Relaxed structures from a DFT study of Pt on Mo's site in free-standing monolayer 2H-MoS2

They can include metastable forms and reference structures, such as a clean host or a free molecule. Learned potentials proposed many of the starting structures, and made any amorphous part.

A slab (Mo35PtS72, charge -2), relaxed in HSE06:
108
Lattice="18.902 0 0 -9.451 16.3696 0 0 0 19" pbc="T T F"
S -7.739 15.378 7.763
S 6.318 1.821 7.944
S 3.151 1.872 7.947
S -4.711 9.989 7.944
S 11.033 9.983 7.944
S -6.273 12.693 7.891
S -3.127 12.717 7.929
S 9.407 12.696 7.943
S -4.677 15.451 7.889
S -1.555 15.453 7.943
S 9.468 1.816 7.967
S 12.627 1.812 8.01
S 7.881 4.548 7.96
S 11.04 4.538 7.978
S 14.195 4.527 8.011
S -1.568 4.56 8.023
S 1.57 4.602 7.98
S 4.721 4.57 7.966
S -3.144 7.274 7.981
S -0.003 7.284 7.989
S 3.143 7.296 7.967
S 6.296 7.276 7.961
S 9.451 7.267 7.96
S 12.612 7.259 7.967
S -1.567 9.999 7.959
S 1.569 10.007 7.968
S 4.704 9.999 7.966
S 7.853 9.992 7.965
S 0.008 12.727 7.959
S 3.143 12.729 7.988
S 6.254 12.709 7.979
S 4.72 15.448 8.021
S 1.581 15.455 7.98
S 15.789 1.798 8.096
S 0.056 1.811 8.179
S 7.917 15.416 8.18
Mo 3.196 0.01 9.39
Mo -4.716 13.634 9.445
Mo 11.031 13.591 9.39
Mo 4.747 2.731 9.494
Mo 7.885 2.725 9.501
Mo 11.029 2.723 9.53
Mo 3.148 5.499 9.525
Mo 6.304 5.46 9.507
Mo 9.454 5.453 9.51
Mo 12.606 5.454 9.53
Mo -4.723 8.191 9.512
Mo -1.577 8.202 9.526
Mo 1.575 8.203 9.525
Mo 4.719 8.188 9.514
Mo 7.873 8.177 9.507
Mo 11.032 8.175 9.502
Mo -6.281 10.904 9.479
Mo -3.145 10.912 9.494
Mo -0.005 10.916 9.513
Mo 3.135 10.904 9.524
Mo 6.263 10.893 9.523
Mo 9.459 10.888 9.493
Mo -1.572 13.636 9.493
Mo 1.56 13.633 9.525
Mo -3.133 16.354 9.478
Mo -0.003 16.363 9.512
Mo 14.177 2.727 9.58
Mo -1.56 2.837 9.64
Mo 1.68 2.856 9.573
Mo -3.15 5.483 9.554
Mo 0.002 5.495 9.562
Mo 7.826 13.483 9.57
Mo 4.696 13.621 9.559
Mo 6.217 16.301 9.639
Mo 3.129 16.355 9.553
Pt 18.375 0.307 9.831
S -8.035 15.55 10.786
S 3.2 1.772 11.025
S 6.311 1.803 11.036
S -4.725 10.021 11.046
S 7.879 9.992 11.049
S 11.045 9.999 11.036
S -3.166 12.74 11.025
S 9.516 12.705 11.025
S -6.312 12.756 10.986
S -1.59 15.45 11.045
S -4.751 15.453 10.988
S 9.441 1.813 11.06
S 12.58 1.814 11.098
S 15.73 1.83 11.15
S 4.735 4.548 11.05
S 7.876 4.542 11.051
S 11.02 4.549 11.068
S 1.612 4.638 11.129
S 14.168 4.566 11.098
S -1.586 4.651 11.145
S -3.159 7.314 11.08
S 0.001 7.321 11.086
S 3.157 7.303 11.073
S 6.303 7.273 11.056
S 9.453 7.275 11.051
S 12.6 7.285 11.061
S -1.585 10.024 11.062
S 1.561 10.013 11.072
S 4.706 9.985 11.072
S -0.022 12.73 11.061
S 3.114 12.709 11.085
S 6.246 12.655 11.126
S 1.539 15.447 11.079
S 4.633 15.417 11.143
S 0.057 2.044 11.237
S 7.715 15.298 11.233

A slab (Mo35PtS72, charge +2), relaxed in HSE06:
108
Lattice="18.902 0 0 -9.451 16.3696 0 0 0 19" pbc="T T F"
S 7.595 15.296 7.743
S 6.222 12.652 7.928
S 4.622 15.435 7.929
S 6.302 1.831 8.043
S 9.446 1.827 8.006
S 12.596 1.83 7.975
S 15.787 1.834 7.96
S 4.735 4.545 8.043
S -1.553 4.568 8.032
S 7.879 4.55 8.014
S 11.028 4.554 7.993
S 14.184 4.555 7.989
S -3.147 7.278 8.009
S 0.004 7.275 8.026
S 3.152 7.268 8.025
S 6.303 7.269 8.007
S 9.456 7.275 7.993
S 12.605 7.279 7.993
S -4.723 10.007 8.008
S -1.581 10.002 8.014
S 1.56 9.99 8.008
S 4.706 9.977 7.99
S 7.88 9.994 7.975
S 11.035 10.007 7.987
S -6.273 12.742 8.03
S -3.15 12.738 8.025
S -0.02 12.727 8.007
S 3.1 12.704 7.97
S 9.481 12.754 7.956
S -1.582 15.468 8.023
S 1.543 15.459 7.989
S 0.014 1.825 8.137
S 3.158 1.826 8.104
S 1.593 4.553 8.058
S -7.869 15.472 8.135
S -4.714 15.477 8.056
Mo 7.8 13.627 9.399
Mo 6.251 16.315 9.407
Mo 12.579 0.003 9.521
Mo 11.034 2.734 9.541
Mo 14.185 2.722 9.52
Mo 9.461 5.463 9.55
Mo 12.606 5.458 9.541
Mo 7.883 8.19 9.541
Mo 11.028 8.19 9.541
Mo 3.139 10.906 9.542
Mo 6.29 10.893 9.522
Mo 9.447 10.925 9.518
Mo 1.563 13.638 9.542
Mo 4.686 13.62 9.489
Mo 6.321 0.011 9.593
Mo 9.453 0.007 9.557
Mo 4.751 2.745 9.614
Mo 7.891 2.739 9.572
Mo -1.563 2.77 9.59
Mo 0.011 5.474 9.593
Mo 3.169 5.471 9.595
Mo 6.316 5.467 9.572
Mo 15.747 5.458 9.559
Mo -1.578 8.187 9.567
Mo 1.576 8.188 9.572
Mo 4.731 8.185 9.559
Mo 14.172 8.184 9.552
Mo -3.152 10.912 9.566
Mo -0.006 10.911 9.561
Mo 12.599 10.911 9.557
Mo -7.835 13.631 9.587
Mo -4.707 13.645 9.591
Mo -1.574 13.644 9.57
Mo 1.597 2.791 9.66
Mo -6.239 16.36 9.658
Pt 0.324 0.192 9.837
S 7.858 15.449 10.919
S 15.751 1.754 11.044
S 6.287 12.738 11.024
S 9.393 12.767 11.04
S 4.722 15.446 11.025
S 6.342 1.834 11.144
S 9.476 1.828 11.107
S 12.615 1.818 11.077
S 14.17 4.528 11.089
S -1.594 4.584 11.132
S 4.758 4.577 11.145
S 7.901 4.563 11.115
S 11.037 4.55 11.094
S -3.163 7.278 11.107
S -0.003 7.3 11.129
S 3.165 7.302 11.126
S 6.32 7.294 11.108
S 9.459 7.285 11.094
S 12.596 7.274 11.095
S -4.732 9.994 11.107
S -1.578 10.005 11.115
S 1.576 10.013 11.109
S 4.727 10.011 11.093
S 7.881 10.017 11.078
S 11.004 10.01 11.088
S -6.28 12.699 11.13
S -3.133 12.721 11.127
S 0.007 12.732 11.109
S 3.147 12.732 11.08
S -1.546 15.462 11.124
S 1.582 15.46 11.092
S 3.202 1.85 11.191
S 1.6 4.622 11.173
S -4.651 15.447 11.17
S 0.001 1.994 11.257
S -7.728 15.377 11.253

A slab (Mo35PtS72, charge +1, net moment 1 μB), relaxed in HSE06:
108
Lattice="18.902 0 0 -9.451 16.3696 0 0 0 19" pbc="T T F"
S 7.654 15.298 7.736
S 12.612 1.82 7.946
S 15.814 1.829 7.94
S 7.873 9.969 7.939
S 6.235 12.648 7.889
S 3.109 12.709 7.936
S 9.48 12.696 7.922
S 4.649 15.432 7.9
S 6.291 1.825 8.007
S 9.45 1.818 7.971
S 4.731 4.542 8.009
S 7.879 4.538 7.979
S 11.035 4.539 7.959
S 14.195 4.542 7.958
S -1.55 4.586 8.005
S 1.599 4.589 8.025
S -3.144 7.282 7.972
S 0.005 7.292 7.99
S 3.153 7.281 7.988
S 6.3 7.258 7.971
S 9.459 7.257 7.957
S 12.612 7.263 7.958
S -4.722 10.003 7.968
S -1.583 10.01 7.975
S 1.561 10 7.97
S 4.706 9.977 7.952
S 11.043 9.982 7.953
S -6.286 12.733 7.98
S -3.162 12.743 7.988
S -0.021 12.733 7.969
S -4.747 15.476 8.017
S -1.591 15.467 7.986
S 1.551 15.457 7.955
S 3.14 1.83 8.074
S 0.034 1.911 8.091
S -7.966 15.476 8.133
Mo 7.828 13.571 9.378
Mo 6.289 16.297 9.374
Mo 9.451 0.001 9.52
Mo 7.889 2.727 9.535
Mo 11.041 2.722 9.507
Mo 14.2 2.711 9.491
Mo 9.464 5.447 9.513
Mo 12.614 5.444 9.507
Mo -3.153 5.468 9.525
Mo 6.315 5.457 9.536
Mo -1.578 8.198 9.53
Mo 1.577 8.201 9.535
Mo 4.732 8.187 9.522
Mo 7.882 8.17 9.504
Mo 11.034 8.168 9.504
Mo 14.175 8.182 9.514
Mo -3.156 10.914 9.526
Mo -0.007 10.919 9.522
Mo 3.142 10.909 9.505
Mo 6.287 10.882 9.485
Mo 9.446 10.883 9.483
Mo 12.604 10.901 9.518
Mo -1.58 13.645 9.53
Mo 1.565 13.638 9.505
Mo 4.7 13.616 9.455
Mo 11.038 13.565 9.548
Mo 3.142 16.364 9.489
Mo 6.303 0.004 9.553
Mo 4.743 2.742 9.579
Mo -1.547 2.791 9.569
Mo 1.597 2.84 9.634
Mo 0.014 5.503 9.562
Mo 3.174 5.49 9.561
Mo -4.728 13.645 9.55
Mo -6.272 16.352 9.614
Pt 0.328 0.337 9.797
S 7.931 15.45 10.856
S 15.774 1.742 11.012
S 12.626 1.807 11.044
S 7.873 9.991 11.041
S 11.015 9.985 11.049
S 3.153 12.734 11.041
S 6.292 12.725 10.997
S 9.392 12.707 11.012
S 4.748 15.441 10.99
S 6.333 1.824 11.104
S 9.477 1.817 11.07
S 7.901 4.549 11.077
S 11.042 4.537 11.058
S 14.18 4.52 11.056
S -1.595 4.613 11.099
S 4.757 4.574 11.109
S 1.609 4.666 11.145
S -3.161 7.287 11.072
S -0.003 7.323 11.096
S 3.168 7.318 11.091
S 6.317 7.284 11.07
S 9.461 7.267 11.056
S 12.603 7.261 11.057
S -4.73 9.992 11.068
S -1.58 10.016 11.076
S 1.576 10.024 11.072
S 4.726 10.011 11.057
S -6.291 12.692 11.1
S -3.146 12.726 11.083
S 0.003 12.737 11.069
S -4.684 15.446 11.127
S -1.559 15.46 11.083
S 1.586 15.456 11.055
S 3.191 1.845 11.152
S -7.804 15.383 11.184
S 0.007 2.087 11.264

A slab (Mo35PtS72, charge +1, net moment 1 μB), relaxed in HSE06:
108
Lattice="18.902 0 0 -9.451 16.3696 0 0 0 19" pbc="T T F"
S 7.652 15.295 7.734
S 12.61 1.819 7.946
S 15.813 1.827 7.94
S 7.871 9.968 7.939
S 6.233 12.646 7.888
S 3.107 12.707 7.936
S 9.48 12.695 7.922
S 4.647 15.43 7.899
S 6.29 1.824 8.009
S 9.448 1.817 7.972
S 4.729 4.541 8.011
S 7.877 4.537 7.98
S 11.033 4.539 7.96
S 14.193 4.542 7.958
S -1.551 4.585 8.005
S 1.598 4.588 8.026
S -3.146 7.282 7.973
S 0.003 7.291 7.99
S 3.152 7.279 7.989
S 6.299 7.257 7.972
S 9.458 7.256 7.958
S 12.611 7.263 7.959
S -4.723 10.002 7.97
S -1.584 10.009 7.977
S 1.559 9.999 7.971
S 4.704 9.976 7.952
S 11.042 9.981 7.953
S -6.287 12.732 7.982
S -3.164 12.742 7.99
S -0.023 12.732 7.97
S -4.749 15.475 8.019
S -1.593 15.466 7.988
S 1.549 15.456 7.956
S 3.14 1.828 8.076
S 0.033 1.91 8.091
S -7.967 15.474 8.135
Mo 7.827 13.569 9.377
Mo 6.288 16.295 9.373
Mo 9.45 0 9.522
Mo 7.888 2.726 9.536
Mo 11.04 2.721 9.508
Mo 14.199 2.71 9.491
Mo 9.463 5.447 9.514
Mo 12.613 5.443 9.507
Mo -3.154 5.467 9.525
Mo 6.313 5.456 9.537
Mo -1.579 8.197 9.531
Mo 1.576 8.2 9.536
Mo 4.73 8.186 9.522
Mo 7.881 8.169 9.505
Mo 11.033 8.168 9.505
Mo 14.174 8.181 9.515
Mo -3.157 10.913 9.528
Mo -0.009 10.918 9.523
Mo 3.14 10.908 9.506
Mo 6.285 10.881 9.485
Mo 9.445 10.882 9.484
Mo 12.603 10.9 9.52
Mo -1.581 13.644 9.532
Mo 1.563 13.637 9.506
Mo 4.698 13.615 9.455
Mo 11.036 13.563 9.549
Mo 3.14 16.363 9.489
Mo 6.301 0.003 9.555
Mo 4.742 2.742 9.58
Mo -1.548 2.79 9.569
Mo 1.596 2.838 9.636
Mo 0.013 5.502 9.563
Mo 3.173 5.489 9.562
Mo -4.73 13.644 9.552
Mo -6.273 16.351 9.617
Pt 0.327 0.337 9.799
S 7.929 15.448 10.854
S 15.772 1.741 11.011
S 12.625 1.806 11.044
S 7.871 9.99 11.041
S 3.152 12.733 11.042
S 6.291 12.724 10.996
S 9.39 12.705 11.012
S 4.747 15.439 10.989
S 6.332 1.824 11.105
S 9.476 1.817 11.071
S 7.9 4.549 11.078
S 11.041 4.536 11.058
S 14.179 4.519 11.056
S -1.596 4.611 11.1
S 4.755 4.574 11.11
S 1.608 4.664 11.147
S -3.163 7.286 11.073
S -0.004 7.322 11.097
S 3.166 7.317 11.092
S 6.316 7.283 11.071
S 9.46 7.267 11.057
S 12.602 7.26 11.058
S -4.731 9.991 11.07
S -1.582 10.014 11.077
S 1.575 10.023 11.073
S 4.725 10.01 11.058
S 11.013 9.985 11.05
S -6.292 12.691 11.101
S -3.147 12.725 11.085
S 0.002 12.736 11.071
S -4.686 15.445 11.129
S -1.56 15.459 11.085
S 1.585 15.456 11.055
S 3.19 1.844 11.153
S -7.806 15.382 11.185
S 0.005 2.086 11.266

A slab (Mo35PtS72, charge +2), relaxed in rev-vdW-DF2:
108
Lattice="19.0201 0 0 -9.5101 16.4719 0 0 0 19" pbc="T T F"
S 7.656 15.403 7.727
S 15.88 1.848 7.932
S 6.271 12.735 7.908
S 3.123 12.785 7.947
S 9.54 12.829 7.933
S 4.652 15.535 7.908
S 6.341 1.841 8.019
S 9.504 1.836 7.983
S 12.672 1.84 7.951
S -1.564 4.592 8.008
S 1.603 4.574 8.033
S 4.765 4.571 8.018
S 7.927 4.577 7.99
S 11.095 4.58 7.969
S 14.269 4.583 7.964
S -3.168 7.321 7.985
S 0.003 7.316 8.003
S 3.171 7.31 8.001
S 6.342 7.313 7.982
S 9.514 7.318 7.968
S 12.682 7.322 7.969
S 4.736 10.04 7.966
S -4.754 10.068 7.985
S -1.592 10.062 7.992
S 1.57 10.051 7.985
S 7.93 10.054 7.951
S 11.104 10.066 7.964
S -6.315 12.821 8.009
S -3.172 12.817 8.003
S -0.021 12.806 7.985
S -4.747 15.572 8.033
S -1.593 15.563 8.002
S 1.552 15.554 7.967
S 0.012 1.827 8.11
S 3.178 1.835 8.078
S -7.921 15.569 8.11
Mo 7.864 13.716 9.401
Mo 6.3 16.424 9.399
Mo 12.656 0.005 9.52
Mo 14.271 2.737 9.515
Mo 11.101 2.75 9.538
Mo 9.519 5.496 9.546
Mo 12.683 5.49 9.538
Mo 7.933 8.239 9.537
Mo 11.096 8.238 9.537
Mo 14.259 8.233 9.548
Mo 3.161 10.974 9.539
Mo 6.332 10.959 9.518
Mo 9.506 10.99 9.515
Mo 1.574 13.723 9.54
Mo 4.721 13.707 9.485
Mo 6.358 0.011 9.591
Mo 9.512 0.006 9.555
Mo -1.582 2.778 9.583
Mo 4.781 2.76 9.611
Mo 7.94 2.754 9.569
Mo 0.011 5.502 9.589
Mo 3.189 5.501 9.59
Mo 6.355 5.499 9.569
Mo 15.842 5.489 9.554
Mo -1.589 8.234 9.563
Mo 1.586 8.235 9.568
Mo 4.761 8.234 9.555
Mo -3.174 10.979 9.563
Mo -0.006 10.978 9.558
Mo 12.675 10.975 9.554
Mo -7.895 13.713 9.584
Mo -4.74 13.73 9.589
Mo -1.585 13.728 9.569
Mo 1.608 2.801 9.654
Mo -6.28 16.464 9.654
Pt 0.315 0.181 9.836
S 7.904 15.545 10.948
S 6.331 12.818 11.039
S 4.757 15.546 11.039
S 9.534 1.838 11.125
S 12.691 1.829 11.096
S 15.845 1.767 11.061
S -1.606 4.607 11.145
S 7.949 4.59 11.132
S 11.104 4.578 11.111
S 14.256 4.555 11.106
S -3.184 7.32 11.124
S -0.004 7.34 11.145
S 3.185 7.344 11.142
S 6.359 7.338 11.125
S 9.516 7.328 11.111
S 12.673 7.317 11.112
S -4.763 10.054 11.124
S -1.588 10.064 11.132
S 1.587 10.073 11.126
S 4.758 10.073 11.11
S 7.93 10.076 11.095
S 11.073 10.069 11.105
S -6.324 12.777 11.145
S -3.156 12.798 11.146
S 0.007 12.81 11.126
S 3.171 12.812 11.096
S 9.453 12.839 11.063
S -1.558 15.558 11.143
S 1.592 15.555 11.111
S 6.381 1.844 11.162
S 3.22 1.859 11.207
S 1.61 4.644 11.188
S 4.788 4.604 11.161
S -4.683 15.544 11.188
S -0.005 2.001 11.273
S -7.778 15.467 11.273

A slab (Mo35PtS72, charge +1, net moment 1 μB), relaxed in rev-vdW-DF2:
108
Lattice="19.0201 0 0 -9.5101 16.4719 0 0 0 19" pbc="T T F"
S 7.714 15.406 7.724
S 9.506 1.832 7.948
S 12.683 1.834 7.92
S 15.901 1.847 7.912
S 11.1 4.572 7.935
S 14.278 4.576 7.932
S -3.166 7.326 7.948
S 6.339 7.308 7.947
S 9.516 7.308 7.934
S 12.687 7.313 7.934
S 4.735 10.042 7.928
S 7.921 10.038 7.914
S -4.754 10.067 7.946
S 1.569 10.061 7.946
S 11.108 10.05 7.929
S 6.277 12.732 7.865
S -0.021 12.812 7.946
S 3.129 12.79 7.912
S 9.541 12.785 7.895
S 4.676 15.534 7.875
S 1.559 15.555 7.931
S 3.163 1.841 8.048
S 6.333 1.839 7.983
S -1.562 4.606 7.978
S 1.606 4.608 7.998
S 4.76 4.572 7.984
S 7.926 4.571 7.955
S 0.003 7.332 7.966
S 3.171 7.324 7.964
S -1.594 10.071 7.952
S -6.325 12.816 7.96
S -3.181 12.821 7.966
S -4.77 15.573 7.994
S -1.6 15.564 7.963
S 0.03 1.902 8.062
S -7.988 15.566 8.096
Mo 4.731 13.705 9.45
Mo 7.881 13.67 9.373
Mo 6.329 16.412 9.369
Mo 9.51 0.003 9.517
Mo 7.938 2.748 9.531
Mo 11.106 2.743 9.503
Mo 14.281 2.732 9.485
Mo -3.176 5.499 9.519
Mo 6.353 5.495 9.532
Mo 9.521 5.487 9.51
Mo 12.688 5.483 9.503
Mo -1.59 8.246 9.526
Mo 1.586 8.249 9.531
Mo 4.76 8.239 9.518
Mo 7.93 8.227 9.501
Mo 11.1 8.225 9.501
Mo 14.261 8.234 9.511
Mo -3.177 10.982 9.523
Mo -0.008 10.985 9.519
Mo 3.161 10.978 9.501
Mo 6.327 10.955 9.481
Mo 9.503 10.96 9.479
Mo 12.678 10.973 9.515
Mo -4.756 13.731 9.548
Mo -1.589 13.73 9.528
Mo 1.575 13.724 9.501
Mo 11.103 13.657 9.542
Mo 3.156 16.47 9.485
Mo 6.346 0.007 9.55
Mo -1.572 2.796 9.559
Mo 1.606 2.847 9.627
Mo 4.774 2.762 9.575
Mo 0.013 5.528 9.557
Mo 3.192 5.52 9.556
Mo -6.303 16.456 9.611
Pt 0.352 0.316 9.792
S 7.979 15.552 10.873
S 15.862 1.761 11.029
S 6.335 12.812 11.011
S 9.453 12.796 11.031
S 4.777 15.543 11.005
S 6.373 1.839 11.121
S 9.534 1.832 11.087
S 12.699 1.822 11.061
S -1.606 4.629 11.112
S 4.785 4.605 11.125
S 7.948 4.583 11.094
S 11.108 4.57 11.074
S 14.264 4.552 11.071
S -3.183 7.329 11.088
S 6.355 7.334 11.087
S 9.517 7.318 11.073
S 12.679 7.31 11.075
S -0.005 7.361 11.111
S 3.185 7.36 11.107
S -4.762 10.056 11.086
S -1.591 10.075 11.093
S 1.586 10.085 11.088
S 4.755 10.076 11.073
S 7.921 10.06 11.058
S 11.079 10.054 11.067
S -6.333 12.776 11.114
S -3.165 12.804 11.102
S 0.004 12.815 11.087
S 3.174 12.816 11.057
S -4.707 15.544 11.145
S -1.566 15.558 11.102
S 1.595 15.554 11.072
S 3.211 1.858 11.167
S 1.616 4.683 11.159
S -7.83 15.47 11.212
S 0.002 2.081 11.276

A slab (Mo35PtS72, net moment 2 μB), relaxed in rev-vdW-DF2:
108
Lattice="19.0201 0 0 -9.5101 16.4719 0 0 0 19" pbc="T T F"
S 7.736 15.449 7.744
S 12.667 1.837 7.928
S 15.864 1.868 7.921
S 11.09 4.578 7.944
S 14.266 4.591 7.943
S 9.51 7.315 7.944
S 12.681 7.322 7.944
S 4.739 10.047 7.936
S 7.924 10.052 7.928
S 11.109 10.059 7.943
S 3.136 12.792 7.919
S 6.291 12.756 7.879
S 9.55 12.805 7.922
S 4.682 15.541 7.878
S 1.56 15.553 7.936
S 6.325 1.831 7.993
S 9.497 1.831 7.954
S -1.574 4.615 7.971
S 1.588 4.58 8.007
S 4.748 4.562 7.993
S 7.917 4.571 7.963
S -3.167 7.331 7.954
S 0.003 7.324 7.975
S 3.166 7.315 7.97
S 6.334 7.309 7.955
S -4.744 10.064 7.954
S -1.585 10.066 7.958
S 1.574 10.058 7.952
S -6.301 12.801 7.971
S -3.166 12.812 7.974
S -0.013 12.807 7.952
S -4.75 15.557 8.006
S -1.592 15.556 7.97
S -0.029 1.829 8.116
S 3.151 1.819 8.065
S -7.94 15.532 8.116
Mo 7.888 13.697 9.387
Mo 6.295 16.454 9.387
Mo 9.512 -0.001 9.523
Mo 7.929 2.746 9.538
Mo 11.092 2.746 9.509
Mo 14.254 2.747 9.494
Mo -3.177 5.511 9.527
Mo 6.343 5.493 9.538
Mo 9.51 5.491 9.517
Mo 12.677 5.493 9.511
Mo -4.756 8.235 9.519
Mo -1.588 8.244 9.532
Mo 1.586 8.245 9.536
Mo 4.755 8.238 9.523
Mo 7.924 8.233 9.509
Mo 11.096 8.232 9.511
Mo -6.326 10.965 9.527
Mo -3.164 10.975 9.532
Mo -0.001 10.981 9.525
Mo 3.164 10.978 9.507
Mo 6.327 10.967 9.49
Mo 9.505 10.971 9.495
Mo -1.577 13.723 9.536
Mo 1.579 13.723 9.507
Mo 4.734 13.715 9.457
Mo 3.151 16.468 9.49
Mo 1.582 2.825 9.634
Mo 4.764 2.751 9.583
Mo 17.38 2.833 9.568
Mo 0.002 5.516 9.563
Mo 3.177 5.508 9.56
Mo 11.144 13.635 9.569
Mo -4.732 13.715 9.563
Mo -6.272 16.43 9.634
Mo -3.151 16.469 9.56
Pt 0.445 0.256 9.819
S 7.993 15.597 10.877
S 15.823 1.779 11.042
S 6.341 12.83 11.017
S 9.452 12.813 11.043
S 4.772 15.549 11.017
S 6.368 1.834 11.128
S 9.525 1.831 11.092
S 12.679 1.823 11.066
S -1.617 4.642 11.137
S 4.772 4.598 11.128
S 7.937 4.583 11.099
S 11.097 4.574 11.08
S 14.253 4.567 11.077
S -3.182 7.335 11.096
S 6.348 7.334 11.092
S 9.51 7.323 11.08
S 12.674 7.317 11.082
S -0.003 7.354 11.114
S 3.18 7.351 11.11
S -4.749 10.049 11.096
S -1.58 10.069 11.1
S 1.591 10.08 11.093
S 4.756 10.079 11.078
S 7.919 10.069 11.067
S 11.082 10.06 11.077
S -6.298 12.751 11.137
S -3.143 12.792 11.114
S 0.015 12.809 11.093
S 3.178 12.816 11.062
S -1.554 15.551 11.11
S 1.596 15.552 11.078
S 3.201 1.848 11.175
S 1.6 4.66 11.163
S -4.674 15.528 11.163
S -0.038 2.032 11.256
S -7.769 15.423 11.256

A slab (Mo35PtS72, charge -1, net moment 1 μB), relaxed in rev-vdW-DF2:
108
Lattice="19.0201 0 0 -9.5101 16.4719 0 0 0 19" pbc="T T F"
S 3.198 1.847 7.842
S -0.044 2.05 7.751
S 1.598 4.673 7.849
S -7.765 15.411 7.755
S -4.668 15.52 7.85
S 6.366 1.83 7.889
S 9.524 1.827 7.926
S -1.619 4.642 7.876
S 4.768 4.598 7.889
S 7.935 4.581 7.919
S 11.097 4.573 7.937
S 14.253 4.569 7.94
S -3.18 7.337 7.92
S 6.344 7.333 7.926
S 9.509 7.322 7.937
S 12.676 7.318 7.934
S -0.005 7.358 7.903
S 3.179 7.357 7.907
S -4.747 10.05 7.92
S -1.578 10.071 7.916
S 1.591 10.083 7.925
S 4.755 10.082 7.939
S 11.084 10.057 7.94
S -6.302 12.75 7.876
S -3.142 12.79 7.904
S 0.017 12.809 7.925
S -1.551 15.547 7.907
S 1.599 15.549 7.939
S 12.674 1.819 7.95
S 15.813 1.786 7.968
S 7.912 10.065 7.95
S 3.183 12.819 7.957
S 6.349 12.834 8
S 9.452 12.795 7.966
S 4.781 15.552 8
S 8.051 15.626 8.176
Pt 0.517 0.304 9.201
Mo 4.762 2.749 9.432
Mo 1.576 2.845 9.377
Mo 17.351 2.841 9.449
Mo 11.13 13.603 9.449
Mo -6.262 16.415 9.378
Mo 7.926 2.743 9.478
Mo 11.09 2.744 9.507
Mo 14.246 2.745 9.521
Mo -3.173 5.516 9.489
Mo -0.001 5.521 9.452
Mo 3.175 5.515 9.456
Mo 6.339 5.492 9.478
Mo 9.509 5.489 9.499
Mo 12.677 5.494 9.505
Mo -4.754 8.237 9.497
Mo -1.588 8.248 9.485
Mo 1.585 8.249 9.481
Mo 4.753 8.242 9.494
Mo 7.921 8.231 9.507
Mo 11.097 8.23 9.505
Mo -6.32 10.966 9.489
Mo -3.162 10.973 9.485
Mo 0 10.982 9.493
Mo 3.164 10.98 9.511
Mo 6.324 10.97 9.527
Mo 9.5 10.962 9.521
Mo -4.732 13.711 9.452
Mo -1.575 13.72 9.481
Mo 1.581 13.722 9.511
Mo -3.148 16.464 9.456
Mo 0.004 16.467 9.494
Mo 3.153 16.464 9.527
Mo 4.74 13.717 9.559
Mo 7.909 13.695 9.622
Mo 6.309 16.468 9.624
S -0.034 1.838 10.888
S 3.145 1.816 10.943
S -7.946 15.525 10.884
S 6.321 1.827 11.021
S -1.577 4.617 11.049
S 1.585 4.589 11.01
S 4.744 4.561 11.021
S 0.001 7.327 11.041
S 3.165 7.32 11.047
S -6.303 12.798 11.049
S -3.166 12.81 11.041
S -4.747 15.551 11.01
S -1.59 15.553 11.047
S 9.496 1.828 11.061
S 12.663 1.833 11.088
S 15.853 1.876 11.093
S 7.914 4.569 11.052
S 11.09 4.577 11.071
S 14.266 4.592 11.07
S -3.166 7.334 11.063
S 6.331 7.309 11.061
S 9.509 7.314 11.071
S 12.683 7.322 11.071
S 7.918 10.048 11.088
S -4.743 10.064 11.063
S -1.584 10.067 11.059
S 1.575 10.06 11.066
S 4.739 10.051 11.082
S 11.11 10.057 11.07
S -0.011 12.806 11.066
S 3.142 12.795 11.097
S 6.303 12.764 11.136
S 9.551 12.786 11.095
S 4.696 15.547 11.135
S 1.564 15.55 11.081
S 7.776 15.469 11.249
